Relaxed crystal structures

CaZnSiO4·H2O (Cc), relaxed in PBE0:
{"group": "Cc", "cell": {"a": 5.127, "b": 15.944, "c": 5.415, "beta": 103.26}, "sites": [["Ca", "4a", 0, 0.0722, 0], ["Zn", "4a", 0.158, 0.2492, 0.3618], ["H", "4a", 0.3021, 0.0819, 0.5788], ["H", "4a", 0.4706, 0.012, 0.7525], ["Si", "4a", 0.1665, 0.3618, 0.8798], ["O", "4a", 0.2576, 0.4541, 0.8072], ["O", "4a", 0.2802, 0.3408, 0.1785], ["O", "4a", 0.294, 0.0412, 0.7131], ["O", "4a", 0.2938, 0.2931, 0.7092], ["O", "4a", 0.3396, 0.1439, 0.3118]]}

NdZnPO (R-3m), relaxed in r2SCAN:
{"group": "R-3m", "cell": {"a": 3.98, "c": 31.121}, "sites": [["Nd", "6c", 0, 0, 0.1186], ["Zn", "6c", 0, 0, 0.3038], ["P", "6c", 0, 0, 0.3853], ["O", "6c", 0, 0, 0.1948]]}
